Relaxed structures from a DFT study of interstitial H near the interface of SiO2 on Si(111)

They can include metastable forms and reference structures, such as a clean host or a free molecule. Learned potentials proposed many of the starting structures, and made any amorphous part.

A periodic cell (H7O85Si182, net moment 1 μB), relaxed in r2SCAN:
274
Lattice="11.5491 0 0 0 13.3358 0 -0.2515 0.7446 30.4363" pbc="T T T"
Si 9.544 3.627 0.546
Si 7.624 0.205 0.631
Si 11.444 0.299 0.678
Si 3.823 0.41 0.717
Si 1.971 3.466 0.721
Si 0.031 6.901 0.729
Si 3.757 6.934 0.73
Si 1.855 10.267 0.714
Si 5.612 10.34 0.68
Si 9.586 10.263 0.663
Si 5.681 3.608 0.799
Si 7.617 6.856 0.835
Si 7.59 9.169 1.338
Si 1.898 12.545 1.318
Si 7.65 2.464 1.381
Si 11.47 2.521 1.421
Si 1.9 5.724 1.483
Si 9.607 5.805 1.475
Si 11.485 9.139 1.483
Si 3.759 9.155 1.509
Si 5.687 12.527 1.491
Si 9.556 12.474 1.464
Si 5.663 5.822 1.573
Si 3.831 2.505 1.732
Si 2.219 12.73 3.629
Si 7.612 9.16 3.743
Si 7.646 2.454 3.774
Si 11.479 2.497 3.799
Si 1.872 5.771 3.846
Si 9.563 5.761 3.831
Si 11.428 9.043 3.83
Si 5.707 12.493 3.844
Si 9.489 12.493 3.816
Si 5.698 5.84 3.903
Si 3.76 9.145 3.852
Si 3.831 2.538 4.023
H 0.895 11.912 4.156
Si 1.869 1.443 4.647
Si 9.567 1.371 4.606
Si 7.627 4.669 4.595
Si 11.487 4.691 4.642
Si 1.842 8.006 4.614
Si 9.49 7.984 4.594
Si 5.709 8.069 4.624
Si 3.817 11.367 4.627
Si 7.609 11.36 4.606
Si 5.745 1.357 4.665
Si 3.799 4.755 4.723
Si 11.149 11.157 4.738
Si 1.837 1.346 7.005
Si 5.728 1.356 7.01
Si 9.547 1.361 6.969
Si 3.78 4.707 7.05
Si 7.633 4.693 6.957
Si 11.481 4.69 6.992
Si 1.846 8.012 6.967
Si 5.705 8.047 6.983
Si 9.531 8.023 6.97
Si 11.429 11.337 7.04
Si 3.755 11.374 6.989
Si 7.619 11.354 6.971
Si 1.832 10.232 7.75
Si 7.638 0.231 7.774
Si 11.451 0.239 7.779
Si 3.78 0.256 7.785
Si 1.846 3.576 7.784
Si 5.721 3.584 7.768
Si 9.548 3.584 7.754
Si 3.777 6.934 7.78
Si 7.614 6.912 7.774
Si 11.466 6.918 7.759
Si 9.514 10.231 7.808
Si 5.688 10.264 7.774
Si 1.85 3.579 10.134
Si 5.729 3.582 10.113
Si 9.551 3.587 10.104
Si -0.065 6.92 10.121
Si 3.78 6.921 10.127
Si 7.618 6.917 10.143
Si 1.826 10.23 10.108
Si 5.697 10.258 10.134
Si 7.631 13.566 10.126
Si 11.45 13.568 10.142
Si 3.777 0.252 10.154
Si 9.535 10.24 10.167
Si -0.091 2.468 10.892
Si 3.797 2.5 10.896
Si 7.645 2.452 10.894
Si 1.86 5.803 10.917
Si 5.688 5.792 10.921
Si 9.56 5.813 10.889
Si 3.761 9.144 10.889
Si 7.613 9.141 10.941
Si 1.836 12.446 10.886
Si 5.706 12.471 10.941
Si 11.457 9.125 10.954
Si 9.524 12.462 10.97
Si 7.663 2.449 13.243
Si -0.081 2.472 13.237
Si 3.816 2.528 13.244
Si 9.581 5.818 13.237
Si 3.76 9.142 13.23
Si 1.83 12.431 13.234
Si 1.877 5.803 13.281
Si 5.686 5.783 13.282
Si -0.099 9.118 13.332
Si 7.63 9.152 13.3
Si 5.707 12.473 13.309
Si 9.503 12.473 13.346
Si 1.885 1.356 13.854
Si 7.663 4.682 13.945
Si 5.716 1.39 14.03
Si -0.056 4.69 14.032
Si 5.687 8.029 13.969
Si 3.765 11.347 14.036
Si 9.572 1.374 14.128
Si 1.865 8.021 14.066
Si 9.509 7.999 14.138
Si 11.43 11.358 14.078
Si 3.767 4.714 14.195
Si 7.588 11.342 14.207
Si 1.928 1.335 16.139
Si 7.696 4.649 16.259
Si 5.689 8.032 16.285
Si 5.715 1.403 16.373
Si -0.019 4.704 16.381
Si 1.883 8.027 16.422
Si 3.739 11.335 16.383
Si 11.377 11.353 16.437
Si 9.606 1.399 16.523
Si 9.478 7.935 16.532
Si 3.773 4.723 16.645
Si 7.551 11.323 16.635
Si 3.799 13.575 17.044
Si 1.767 10.266 17.111
Si 0.068 13.612 17.082
Si 1.813 3.443 17.163
Si 5.803 3.631 17.168
Si 7.451 6.782 17.168
Si -0.04 6.919 17.182
Si 7.607 13.64 17.188
Si 9.618 3.67 17.251
Si 3.851 7.04 17.329
Si 5.555 10.147 17.294
Si 9.497 10.149 17.32
H 3.753 13.608 18.524
O 1.519 2.992 18.741
O 6.924 6.462 18.724
O 1.65 10.306 18.745
O 0.541 13.782 18.665
O 7.42 0.546 18.813
O 6.152 3.863 18.776
O 9.735 3.904 18.892
O 4.132 7.433 18.934
O 5.234 9.846 18.908
O 9.577 9.917 18.968
Si 0.158 6.824 19.513
Si 1.195 1.63 19.562
Si 6.568 5.165 19.66
H 1.194 5.838 19.898
Si 4.53 8.721 19.875
O 10.238 6.285 20.046
O 7.995 11.664 20.04
O 0.592 8.286 20.128
Si 9.524 4.824 20.222
Si 1.608 9.56 20.169
Si 8.035 13.27 20.16
O 2.542 1.093 20.275
Si 8.911 10.375 20.369
O 9.541 13.795 20.36
O 7.931 4.892 20.485
O 3.133 9.184 20.547
O 0.129 1.915 20.736
O 5.308 5.379 20.666
O 7.985 9.245 21.051
O 5.529 8.491 21.152
O 1.11 10.649 21.244
O 10.043 10.742 21.442
O 7.201 13.733 21.428
Si 10.639 0.904 21.453
O 4.782 1.387 21.536
O 10.163 4.175 21.536
Si 3.183 1.464 21.701
Si 6.71 9.178 22.05
Si -0.124 11.301 22.036
O -0.146 12.914 21.959
O 2.738 2.962 22.141
Si 5.189 5.529 22.273
Si 6.04 0.875 22.398
O 1.375 6.807 22.595
O 6.309 10.656 22.583
O 10.014 1.794 22.663
O 6.636 6.124 22.663
O 3.934 6.455 22.746
Si 10.45 3.355 22.884
O 2.668 13.773 22.852
H 0.587 7.203 22.971
O 5.125 4.121 23.067
O 6.636 2.03 23.34
O 0.444 3.417 23.263
O 5.571 13.008 23.341
Si 2.011 3.387 23.534
O 7.098 8.435 23.458
Si 2.554 6.345 23.611
O -0.011 10.848 23.569
Si 6.043 11.576 23.883
Si 7.022 6.914 24.004
Si 6.013 3.284 24.121
O 9.717 4.043 24.134
O 2.467 4.81 24.082
Si 2.287 0.704 24.413
O 8.424 6.353 24.621
O 2.375 2.294 24.668
O 0.762 13.607 24.67
O 7.236 4.079 24.782
O 4.828 11.037 24.796
O 7.345 11.744 24.847
O 2.302 10.871 24.935
H 9.871 13.08 24.87
O 5.791 6.631 25.043
O 2.382 7.16 25.01
Si 0.719 10.586 24.974
Si 8.65 4.789 25.057
O 5.054 2.833 25.338
O 0.576 9.025 25.309
O 3.314 13.237 25.366
Si 3.551 11.649 25.579
Si 11.119 13.07 25.628
Si 1.479 7.943 26.097
O 0.031 11.563 26.064
Si 7.548 11.982 26.439
O 9.086 4.682 26.611
Si 5.736 6.272 26.628
O 7.524 13.553 26.816
O 10.954 0.658 26.932
Si 5.096 3.253 26.899
O 8.952 11.307 26.892
O 5.81 4.707 27.008
O 0.358 7.128 26.963
O 7.045 7.035 27.147
O 2.484 8.602 27.186
O 3.764 11.421 27.17
O 4.367 6.794 27.274
O 6.373 11.263 27.255
O 3.623 3.338 27.532
O 5.915 2.134 27.716
O 8.486 2.428 27.784
O 10.938 3.177 27.787
O 10.642 9.376 27.791
Si 7.308 1.36 27.94
O 1.567 1.776 27.939
Si 9.42 3.728 27.878
Si -0.036 1.681 28.034
Si 3.771 8.084 28.021
O 4.915 9.219 28.032
Si 5.029 10.828 27.995
O 9.476 7.055 28.088
Si 10.916 7.787 28.073
Si 9.321 10.279 28.083
O 8.077 9.244 28.244
Si 7.976 7.632 28.286
Si 2.707 2.661 28.666
O 9.218 4.445 29.322
O 7.33 0.732 29.428
O 11.053 1.102 29.472
O 0.02 7.612 29.533
O 3.375 7.686 29.525
O 9.481 11.113 29.454
O 5.072 11.359 29.51
O 3.592 1.634 29.565
O 2.006 3.836 29.559
O 7.278 7.223 29.668
H 1.599 10.938 29.658
H 5.274 4.381 29.753

A periodic cell (H7O85Si182, net moment 1 μB), relaxed in r2SCAN:
274
Lattice="11.5491 0 0 0 13.3358 0 -0.2515 0.7446 30.4363" pbc="T T T"
Si 9.536 3.643 0.543
Si 7.612 0.2 0.635
Si 11.438 0.284 0.686
Si 1.992 3.478 0.675
Si 0.039 6.906 0.728
Si 3.758 6.941 0.731
Si 1.853 10.278 0.706
Si 5.606 10.336 0.682
Si 9.583 10.261 0.663
Si 3.788 0.398 0.756
Si 5.681 3.6 0.798
Si 7.614 6.857 0.838
Si 11.499 2.543 1.335
Si 7.585 9.168 1.342
Si 7.654 2.461 1.378
Si 1.854 12.526 1.412
Si 1.905 5.727 1.482
Si 9.612 5.819 1.473
Si 11.492 9.143 1.478
Si 3.753 9.161 1.514
Si 5.672 12.526 1.492
Si 9.536 12.474 1.471
Si 5.66 5.815 1.572
Si 3.825 2.504 1.729
Si 0.294 2.734 3.641
Si 7.592 9.118 3.746
Si 7.59 2.487 3.767
Si 1.908 5.826 3.841
Si 9.587 5.808 3.827
Si 11.476 9.143 3.831
Si 9.497 12.383 3.821
Si 1.833 12.498 3.788
Si 5.686 12.504 3.849
Si 5.68 5.804 3.905
Si 3.785 9.177 3.858
Si 3.812 2.483 4.022
H 10.541 1.896 4.183
Si 1.882 1.354 4.647
Si 7.648 4.699 4.598
Si -0.023 4.785 4.648
Si 5.695 8.034 4.628
Si 9.532 8.043 4.588
Si 1.87 8.056 4.61
Si 7.574 11.308 4.602
Si 3.756 11.4 4.624
Si 11.47 11.369 4.607
Si 9.226 1.157 4.738
Si 5.738 1.367 4.676
Si 3.776 4.71 4.72
Si 9.504 1.338 7.044
Si 1.815 1.361 7.007
Si 5.713 1.359 7.021
Si 3.778 4.709 7.048
Si 7.632 4.701 6.958
Si 11.485 4.695 6.994
Si 1.851 8.027 6.965
Si 5.703 8.043 6.985
Si 9.539 8.033 6.962
Si 7.614 11.348 6.968
Si 3.759 11.377 6.988
Si 11.463 11.361 6.965
Si 9.544 3.588 7.747
Si 7.599 0.215 7.815
Si 11.447 0.233 7.784
Si 3.761 0.26 7.787
Si 1.846 3.584 7.79
Si 5.718 3.589 7.77
Si 3.775 6.936 7.779
Si 7.619 6.922 7.769
Si 11.472 6.928 7.756
Si 1.831 10.245 7.754
Si 5.687 10.261 7.775
Si 9.541 10.25 7.766
Si 1.847 3.583 10.138
Si 5.728 3.587 10.114
Si 9.549 3.589 10.1
Si -0.064 6.925 10.118
Si 3.777 6.923 10.126
Si 7.621 6.923 10.139
Si 1.827 10.236 10.109
Si 5.695 10.258 10.135
Si 9.55 10.255 10.135
Si 11.444 13.571 10.147
Si 3.768 0.256 10.157
Si 7.608 13.556 10.158
Si 3.796 2.505 10.897
Si 7.642 2.454 10.894
Si 11.456 2.471 10.892
Si 1.859 5.806 10.918
Si 5.689 5.798 10.919
Si 9.56 5.816 10.886
Si 3.759 9.145 10.889
Si 11.457 9.132 10.949
Si 7.626 9.154 10.923
Si 1.829 12.45 10.894
Si 5.686 12.464 10.96
Si 9.519 12.464 10.973
Si -0.084 2.474 13.237
Si 3.814 2.531 13.245
Si 7.662 2.452 13.243
Si 9.582 5.819 13.235
Si 3.759 9.144 13.231
Si 1.826 12.434 13.24
Si 1.876 5.806 13.283
Si 5.687 5.787 13.28
Si -0.1 9.122 13.329
Si 7.636 9.158 13.288
Si 5.697 12.471 13.323
Si 9.501 12.473 13.348
Si 1.883 1.36 13.855
Si 7.663 4.685 13.944
Si 5.714 1.392 14.031
Si -0.057 4.692 14.033
Si 5.692 8.035 13.962
Si 3.758 11.346 14.046
Si 9.571 1.375 14.126
Si 1.864 8.024 14.066
Si 9.509 8.001 14.133
Si 11.426 11.36 14.082
Si 3.767 4.718 14.194
Si 7.586 11.343 14.208
Si 1.928 1.338 16.14
Si 7.696 4.652 16.258
Si 5.692 8.036 16.28
Si 5.715 1.405 16.374
Si -0.019 4.706 16.382
Si 1.883 8.03 16.422
Si 3.736 11.335 16.393
Si 11.375 11.354 16.44
Si 9.606 1.4 16.52
Si 9.478 7.935 16.528
Si 3.773 4.726 16.644
Si 7.552 11.323 16.636
Si 3.798 13.578 17.046
Si 1.764 10.268 17.118
Si 0.067 13.614 17.083
Si 1.813 3.445 17.165
Si 5.803 3.633 17.168
Si 9.617 3.671 17.25
Si 7.451 6.784 17.166
Si -0.04 6.922 17.181
Si 7.608 13.641 17.185
Si 3.853 7.043 17.325
Si 5.555 10.149 17.295
Si 9.498 10.146 17.322
H 3.753 13.616 18.525
O 1.522 2.992 18.744
O 6.926 6.464 18.724
O 0.54 13.784 18.666
O 7.425 0.546 18.81
O 6.152 3.866 18.775
O 1.641 10.309 18.751
O 9.734 3.904 18.89
O 4.136 7.434 18.931
O 5.238 9.847 18.909
O 9.58 9.902 18.968
Si 0.158 6.825 19.512
Si 1.196 1.63 19.564
Si 6.569 5.167 19.66
H 1.194 5.837 19.893
Si 4.533 8.722 19.874
O 10.238 6.285 20.045
O 8.006 11.658 20.024
O 0.591 8.284 20.132
Si 9.525 4.824 20.221
Si 1.607 9.559 20.174
Si 8.038 13.263 20.154
O 2.54 1.09 20.279
Si 8.916 10.368 20.368
O 9.54 13.796 20.365
O 7.932 4.893 20.485
O 3.134 9.182 20.544
O 0.129 1.915 20.737
O 5.311 5.381 20.668
O 7.986 9.246 21.058
O 5.529 8.493 21.153
O 1.114 10.645 21.255
O 10.047 10.74 21.44
O 7.194 13.708 21.421
Si 10.64 0.904 21.456
O 4.781 1.381 21.537
O 10.166 4.174 21.534
Si 3.184 1.462 21.704
Si -0.123 11.3 22.04
O -0.144 12.913 21.961
O 2.743 2.962 22.142
Si 6.708 9.181 22.053
Si 5.193 5.53 22.275
Si 6.045 0.873 22.392
O 1.378 6.802 22.59
O 6.306 10.662 22.582
O 10.018 1.796 22.666
O 6.639 6.126 22.666
O 3.937 6.457 22.746
Si 10.454 3.357 22.882
O 2.666 13.774 22.858
H 0.587 7.195 22.964
O 5.128 4.123 23.071
O 6.659 2.041 23.307
O 0.449 3.421 23.261
O 5.579 13.019 23.355
Si 2.015 3.39 23.534
O 7.092 8.438 23.463
Si 2.556 6.346 23.609
O -0.014 10.852 23.576
Si 6.044 11.581 23.885
Si 7.021 6.916 24.008
Si 6.028 3.278 24.108
O 9.723 4.05 24.131
O 2.472 4.812 24.083
Si 2.286 0.709 24.419
O 8.425 6.356 24.624
O 2.379 2.299 24.671
O 0.759 13.618 24.678
O 7.242 4.078 24.779
O 4.828 11.043 24.797
O 7.35 11.739 24.846
O 2.303 10.876 24.936
H 9.871 13.074 24.864
O 5.792 6.628 25.048
O 2.383 7.165 25.005
Si 0.719 10.592 24.98
Si 8.655 4.791 25.056
O 5.079 2.793 25.321
O 0.578 9.031 25.317
O 3.312 13.241 25.373
Si 3.552 11.652 25.581
Si 11.114 13.074 25.63
Si 1.482 7.944 26.096
O 0.035 11.572 26.07
Si 7.557 11.977 26.437
O 9.092 4.676 26.609
Si 5.732 6.25 26.629
O 7.549 13.546 26.817
O 10.929 0.666 26.93
Si 5.101 3.214 26.882
O 8.957 11.292 26.885
O 5.788 4.68 26.993
O 0.362 7.126 26.962
O 7.052 6.988 27.158
O 2.491 8.599 27.184
O 3.767 11.42 27.171
O 4.37 6.784 27.281
O 6.378 11.269 27.256
O 3.627 3.262 27.508
O 5.919 2.106 27.714
O 8.48 2.43 27.792
O 10.928 3.176 27.828
O 10.643 9.37 27.798
Si 7.317 1.347 27.943
O 1.545 1.768 27.94
Si 9.41 3.733 27.887
Si -0.055 1.671 28.045
Si 3.779 8.082 28.019
O 4.926 9.215 28.017
Si 5.034 10.825 27.993
O 9.483 7.046 28.093
Si 10.922 7.782 28.075
Si 9.315 10.264 28.079
O 8.073 9.226 28.222
Si 7.979 7.613 28.285
Si 2.705 2.631 28.659
O 9.186 4.463 29.321
O 7.337 0.722 29.432
O 11.046 1.069 29.479
O 2.069 3.863 29.52
O 0.031 7.606 29.532
O 3.386 7.699 29.525
O 9.459 11.1 29.452
O 5.076 11.35 29.51
O 3.528 1.578 29.59
H 1.618 10.971 29.649
O 7.282 7.219 29.672
H 5.272 4.363 29.751

A periodic cell (H7O85Si182, net moment 1 μB), relaxed in r2SCAN:
274
Lattice="11.5491 0 0 0 13.3358 0 -0.2515 0.7446 30.4363" pbc="T T T"
Si 7.606 0.182 0.635
Si 9.535 3.596 0.553
Si 1.848 10.181 0.623
Si 11.422 0.256 0.673
Si 1.952 3.441 0.732
Si 0.017 6.867 0.719
Si 3.754 6.901 0.726
Si 9.579 10.236 0.656
Si 5.603 10.31 0.675
Si 3.777 0.359 0.768
Si 5.664 3.568 0.81
Si 7.608 6.825 0.833
Si 7.585 9.143 1.333
Si 1.84 12.428 1.298
Si 7.639 2.437 1.388
Si 11.462 2.483 1.428
Si 1.89 5.703 1.483
Si 9.599 5.778 1.475
Si 3.752 9.12 1.497
Si 11.48 9.102 1.464
Si 9.532 12.447 1.464
Si 5.67 12.5 1.492
Si 5.656 5.787 1.573
Si 3.804 2.473 1.746
Si 1.823 12.064 3.617
Si 7.615 9.171 3.737
Si 7.646 2.448 3.78
Si 11.429 2.552 3.806
Si 1.871 5.769 3.846
Si 9.556 5.797 3.83
Si 3.79 9.098 3.844
Si 11.45 9.081 3.819
Si 5.676 12.494 3.843
Si 9.544 12.477 3.815
Si 5.716 5.831 3.905
Si 3.856 2.567 4.033
H 1.867 0.26 4.17
Si 9.563 1.358 4.61
Si 7.64 4.668 4.597
Si 1.846 8.004 4.602
Si 9.503 8.018 4.583
Si 5.739 8.051 4.622
Si 3.79 11.307 4.616
Si 11.418 11.288 4.598
Si 7.614 11.371 4.592
Si 5.744 1.353 4.677
Si 11.468 4.73 4.651
Si 3.805 4.773 4.728
Si 1.84 1.758 4.798
Si 5.731 1.364 7.019
Si 9.553 1.372 6.972
Si 7.641 4.704 6.958
Si 11.482 4.71 7
Si 1.854 8.021 6.959
Si 9.541 8.04 6.959
Si 5.715 8.055 6.98
Si 3.758 11.377 6.981
Si 7.629 11.365 6.957
Si 11.478 11.366 6.958
Si 1.835 1.399 7.091
Si 3.786 4.719 7.056
Si 1.837 10.242 7.748
Si 7.644 0.24 7.773
Si 11.453 0.242 7.782
Si 3.785 0.262 7.782
Si 1.847 3.623 7.828
Si 5.728 3.597 7.77
Si 9.553 3.596 7.758
Si 3.786 6.948 7.78
Si 7.626 6.928 7.769
Si 11.473 6.937 7.76
Si 5.699 10.276 7.764
Si 9.552 10.26 7.758
Si 5.738 3.598 10.115
Si 9.56 3.602 10.107
Si -0.056 6.94 10.123
Si 3.79 6.939 10.128
Si 7.631 6.933 10.138
Si 1.837 10.245 10.105
Si 5.709 10.274 10.126
Si 9.561 10.268 10.129
Si 7.64 13.58 10.127
Si 11.459 13.582 10.144
Si 3.784 0.266 10.153
Si 1.859 3.616 10.168
Si -0.082 2.484 10.895
Si 3.806 2.517 10.899
Si 7.654 2.466 10.894
Si 1.87 5.836 10.936
Si 5.699 5.809 10.918
Si 9.57 5.829 10.89
Si -0.083 9.145 10.949
Si 3.773 9.162 10.886
Si 7.637 9.166 10.918
Si 1.845 12.46 10.887
Si 5.714 12.486 10.94
Si 9.534 12.478 10.967
Si -0.074 2.485 13.239
Si 3.825 2.541 13.245
Si 7.672 2.462 13.243
Si 9.591 5.832 13.237
Si 3.77 9.158 13.228
Si 1.839 12.445 13.235
Si 1.885 5.826 13.294
Si 5.696 5.797 13.28
Si -0.091 9.135 13.329
Si 7.646 9.17 13.283
Si 5.715 12.486 13.308
Si 9.512 12.486 13.344
Si 1.894 1.37 13.855
Si 7.672 4.696 13.944
Si 5.724 1.403 14.03
Si -0.047 4.703 14.035
Si 5.702 8.046 13.958
Si 3.774 11.361 14.038
Si 9.579 1.387 14.128
Si 1.873 8.043 14.071
Si 9.518 8.013 14.135
Si -0.112 11.373 14.079
Si 3.776 4.729 14.194
Si 7.597 11.355 14.202
Si 1.935 1.346 16.14
Si 7.703 4.66 16.258
Si 5.697 8.044 16.276
Si 5.722 1.412 16.373
Si -0.013 4.714 16.384
Si 1.888 8.043 16.426
Si 3.745 11.346 16.387
Si 11.382 11.363 16.438
Si 9.611 1.408 16.523
Si 9.482 7.945 16.531
Si 3.78 4.732 16.644
Si 7.556 11.332 16.631
Si 3.806 13.586 17.046
Si 1.772 10.279 17.118
Si 0.072 13.622 17.08
Si 1.819 3.453 17.166
Si 5.81 3.64 17.165
Si 7.454 6.791 17.166
Si -0.035 6.931 17.181
Si 7.613 13.647 17.187
Si 9.623 3.679 17.252
Si 3.857 7.05 17.32
Si 5.561 10.156 17.292
Si 9.5 10.159 17.32
H 3.763 13.623 18.526
O 1.525 2.998 18.744
O 6.921 6.471 18.722
O 0.543 13.79 18.663
O 7.424 0.544 18.813
O 6.162 3.869 18.772
O 1.653 10.323 18.752
O 9.74 3.909 18.893
O 4.139 7.437 18.926
O 5.245 9.849 18.906
O 9.571 9.925 18.967
Si 0.167 6.83 19.511
Si 1.196 1.636 19.563
Si 6.571 5.171 19.658
H 1.206 5.845 19.889
Si 4.539 8.723 19.869
O 10.251 6.286 20.051
O 0.6 8.292 20.127
O 7.987 11.664 20.055
Si 9.529 4.83 20.224
Si 1.616 9.566 20.171
Si 8.034 13.271 20.164
O 2.54 1.094 20.278
Si 8.91 10.377 20.373
O 9.543 13.789 20.362
O 7.935 4.906 20.482
O 3.143 9.188 20.542
O 0.128 1.918 20.735
O 5.308 5.374 20.664
O 5.536 8.482 21.146
O 7.992 9.241 21.058
O 1.119 10.647 21.255
O 10.049 10.744 21.437
O 7.201 13.75 21.427
Si 10.641 0.902 21.452
O 4.776 1.39 21.543
O 10.156 4.175 21.542
Si 3.177 1.464 21.706
Si -0.12 11.301 22.037
O -0.139 12.914 21.957
O 2.726 2.96 22.148
Si 6.713 9.166 22.05
Si 5.186 5.518 22.272
Si 6.035 0.873 22.4
O 1.371 6.792 22.592
O 6.305 10.642 22.583
O 10.015 1.79 22.662
O 6.633 6.109 22.665
O 3.93 6.445 22.744
Si 10.442 3.351 22.887
O 2.662 13.771 22.856
H 0.579 7.18 22.968
O 5.118 4.11 23.067
O 0.434 3.425 23.273
O 5.566 12.994 23.329
O 6.622 2.018 23.36
Si 2.002 3.384 23.541
O 7.093 8.42 23.459
Si 2.551 6.337 23.61
O -0.017 10.848 23.572
Si 6.036 11.566 23.88
Si 7.015 6.9 24.006
Si 5.996 3.275 24.132
O 9.697 4.026 24.138
O 2.467 4.805 24.09
Si 2.277 0.698 24.416
O 8.415 6.34 24.627
O 2.361 2.288 24.674
O 0.753 13.599 24.673
O 7.217 4.07 24.797
O 4.82 11.032 24.793
O 7.338 11.734 24.843
O 2.296 10.863 24.938
H 9.863 13.06 24.862
O 5.782 6.61 25.041
O 2.378 7.16 25.004
Si 0.712 10.579 24.975
Si 8.636 4.775 25.064
O 5.031 2.829 25.348
O 0.566 9.017 25.306
O 3.306 13.23 25.368
Si 3.545 11.642 25.579
Si 11.108 13.057 25.626
Si 1.468 7.933 26.092
O 0.025 11.554 26.068
Si 7.542 11.961 26.437
O 9.07 4.666 26.618
Si 5.72 6.254 26.627
O 7.521 13.529 26.823
Si 5.081 3.232 26.913
O 0.346 7.11 26.949
O 8.945 11.28 26.884
O 10.929 13.981 26.928
O 5.785 4.691 27.022
O 7.029 7.017 27.147
O 2.466 8.59 27.19
O 6.367 11.236 27.248
O 3.76 11.412 27.169
O 4.349 6.785 27.261
O 3.618 3.291 27.569
O 5.91 2.11 27.717
O 8.477 2.409 27.791
O 10.927 3.165 27.784
O 10.634 9.353 27.794
Si 7.302 1.337 27.944
O 1.546 1.75 27.936
Si 9.408 3.712 27.883
Si -0.057 1.665 28.03
Si 3.755 8.068 28.021
O 4.897 9.204 28.041
Si 5.022 10.812 27.994
O 9.464 7.033 28.077
Si 10.907 7.762 28.065
Si 9.313 10.257 28.079
O 8.069 9.224 28.245
Si 7.966 7.611 28.283
Si 2.681 2.619 28.688
O 9.21 4.424 29.33
O 9.471 11.099 29.446
O 7.319 14.047 29.432
O 11.028 1.094 29.47
O 0.012 7.571 29.523
O 3.367 7.65 29.52
O 5.075 11.35 29.507
O 3.52 1.571 29.61
O 1.986 3.804 29.572
H 1.612 10.775 29.572
O 7.271 7.199 29.665
H 5.251 4.339 29.765
